Relaxed point defects in Cu3LaSeS2 (Pnma)

Each is one defect in a periodic cell, named by the atoms that it adds and removes. Nearby atoms may have rearranged, and its site needn't be the most stable one. Unless it was free, the lattice is the bulk crystal's, which may come from another functional.

One interstitial H atom (Cu24HLa8S16Se8, charge +1), loosely relaxed in r2SCAN:
57
Lattice="7.752 0 6.6183 -7.752 0 6.6183 0 -10.1103 6.6183" pbc="T T T"
Cu -0.848 -0.397 1.954
La 1.254 -2.691 3.786
S -1.292 -4.515 4.241
S -1.184 -0.731 4.297
Cu 0.711 -5.519 4.889
S 2.675 -0.769 5.547
S -5.071 -0.74 5.485
S 2.602 -4.486 5.638
Se 0.137 -7.693 5.685
La -2.648 -2.647 6.039
Cu -5.536 -2.527 6.921
Cu 2.229 -2.534 6.953
S -2.575 -5.643 7.534
Se -0.09 -2.458 7.498
Cu -4.654 -0.328 7.819
Cu 3.219 -4.576 8.148
Cu 3.108 -0.324 8.111
Cu -4.565 -4.592 8.159
Cu -0.772 -0.294 8.268
Cu -0.757 -4.568 8.389
S 1.219 -9.438 8.659
S 1.289 -5.615 8.79
Se -3.975 -2.405 8.934
Se 3.822 -2.449 8.98
La -1.143 -7.434 9.368
Cu 6.124 -2.642 9.548
Cu -1.676 -2.429 9.497
H 1.574 -9.389 9.961
Cu -6.062 -7.585 10.279
La 1.235 -2.631 10.375
Cu 1.795 -6.766 10.592
Se -3.73 -7.657 10.775
Se 3.954 -7.71 10.83
S -1.311 -4.454 10.814
S -1.225 -0.714 10.926
Cu -3.169 -5.49 11.603
Cu 4.584 -5.544 11.641
Cu -3.033 -9.777 11.724
Cu 4.719 -9.784 11.846
Cu 0.636 -10.027 11.953
Cu 0.448 -5.204 12.021
Se 0.192 -7.667 12.2
S 2.573 -4.462 12.268
La -2.624 -2.618 12.679
Cu -2.111 -7.559 12.792
Cu 5.586 -7.578 12.855
La -5.003 -7.387 13.653
La 2.715 -7.513 13.808
S -2.554 -5.649 14.142
Se -0.095 -2.47 14.134
S -2.631 -9.338 14.192
S 5.132 -9.397 14.257
Cu -0.633 -4.675 14.813
S 1.226 -9.407 15.493
S 1.319 -5.643 15.586
La -1.226 -7.493 16.03
Cu 0.812 -9.796 17.927

One interstitial H atom (Cu24HLa8S16Se8, charge -1), loosely relaxed in r2SCAN:
57
Lattice="7.752 0 6.6183 -7.752 0 6.6183 0 -10.1103 6.6183" pbc="T T T"
Cu -0.8 -0.312 1.899
La 1.283 -2.738 3.764
S -1.163 -0.864 4.415
Cu 0.419 -5.312 5.376
S 2.678 -0.788 5.561
S -5.078 -0.707 5.608
Se 0.112 -7.672 5.663
S 2.581 -4.476 5.653
La 5.104 -2.665 6.118
La -2.354 -2.918 6.182
H -0.465 -4.312 6.351
Cu -5.439 -2.512 6.964
Cu 2.161 -2.522 6.989
S -2.613 -5.686 7.643
Se -0.054 -2.169 7.808
Cu -0.419 -4.831 7.877
Cu -4.663 -0.314 8.067
Cu 3.055 -0.295 8.064
Cu -4.567 -4.572 8.163
Cu 3.182 -4.589 8.155
Cu -0.847 -0.149 8.766
S 1.221 -9.369 8.889
S 1.344 -5.632 9.02
Se -3.908 -2.434 8.983
Se 3.762 -2.421 8.986
La -1.225 -7.431 9.449
Cu 6.087 -2.516 9.503
Cu -1.623 -2.699 9.588
Cu 1.706 -7.598 10.3
Cu -6.072 -7.395 10.335
La 1.252 -2.653 10.527
S 6.341 -4.583 10.566
Se 4.004 -7.751 10.86
Se -3.759 -7.722 10.878
S -1.275 -4.502 10.954
S -1.204 -0.765 11.041
Cu 0.856 -9.85 11.305
Cu 0.719 -5.529 11.53
Cu 4.505 -5.529 11.465
Cu -3.157 -5.556 11.682
Cu -3.002 -9.894 11.891
Cu 4.728 -9.808 11.927
Se 0.126 -7.723 12.292
S 2.618 -4.509 12.305
Cu -2.187 -7.643 12.851
Cu 5.545 -7.528 12.879
La -5.082 -7.502 13.746
La 2.664 -7.449 13.759
S -2.591 -5.632 14.098
Se -0.043 -2.404 14.136
S 5.109 -9.357 14.311
S -2.656 -9.317 14.344
Cu -0.696 -4.575 14.829
S 1.268 -9.243 15.545
S 1.311 -5.584 15.523
La -1.193 -7.332 16.017
Cu 0.861 -9.779 17.882

One interstitial H atom (Cu24HLa8S16Se8, atomic moments summing to 0.8 μB), loosely relaxed in r2SCAN:
57
Lattice="7.752 0 6.6183 -7.752 0 6.6183 0 -10.1103 6.6183" pbc="T T T"
Cu -0.794 -0.318 1.859
La 1.251 -2.609 3.795
S -1.324 -4.468 4.18
S -1.214 -0.714 4.342
Cu 0.59 -5.407 5.181
S 2.629 -4.414 5.642
S -5.08 -0.724 5.58
S 2.671 -0.701 5.582
Se 0.12 -7.738 5.666
La -2.635 -2.59 6.082
La 5.11 -2.59 6.101
H -0.008 -5.012 6.622
Cu -5.543 -2.512 6.978
Cu 2.208 -2.465 6.986
S -2.61 -5.679 7.596
Se -0.099 -2.345 7.574
Cu -0.587 -4.667 8.08
Cu -4.604 -4.603 8.142
Cu 3.152 -4.594 8.107
Cu -4.674 -0.336 8.079
Cu 3.088 -0.307 8.162
Cu -0.828 -0.295 8.594
S 1.235 -9.392 8.904
S 1.345 -5.636 9.036
Se -3.941 -2.458 8.978
Se 3.777 -2.455 9
La -1.221 -7.483 9.438
Cu -1.627 -2.623 9.539
Cu 6.081 -2.502 9.547
Cu 1.699 -7.591 10.3
Cu -6.096 -7.436 10.34
La 1.241 -2.636 10.44
Se -3.785 -7.642 10.878
Se 3.997 -7.648 10.875
S -1.269 -4.469 10.889
S -1.209 -0.743 10.961
Cu 0.826 -9.779 11.368
Cu 0.741 -5.489 11.494
Cu -3.119 -5.499 11.704
Cu 4.623 -5.499 11.734
Cu -3.067 -9.771 11.769
Cu 4.705 -9.779 11.769
Se 0.114 -7.653 12.301
S 2.608 -4.45 12.294
Cu -2.182 -7.6 12.875
Cu 5.578 -7.604 12.885
La -5.074 -7.52 13.783
La 2.663 -7.521 13.762
S -2.58 -5.644 14.165
Se -0.092 -2.443 14.159
S -2.65 -9.376 14.288
S 5.111 -9.39 14.285
Cu -0.714 -4.6 14.963
S 1.236 -9.339 15.533
S 1.295 -5.628 15.565
La -1.213 -7.443 16.027
Cu 0.861 -9.792 17.882
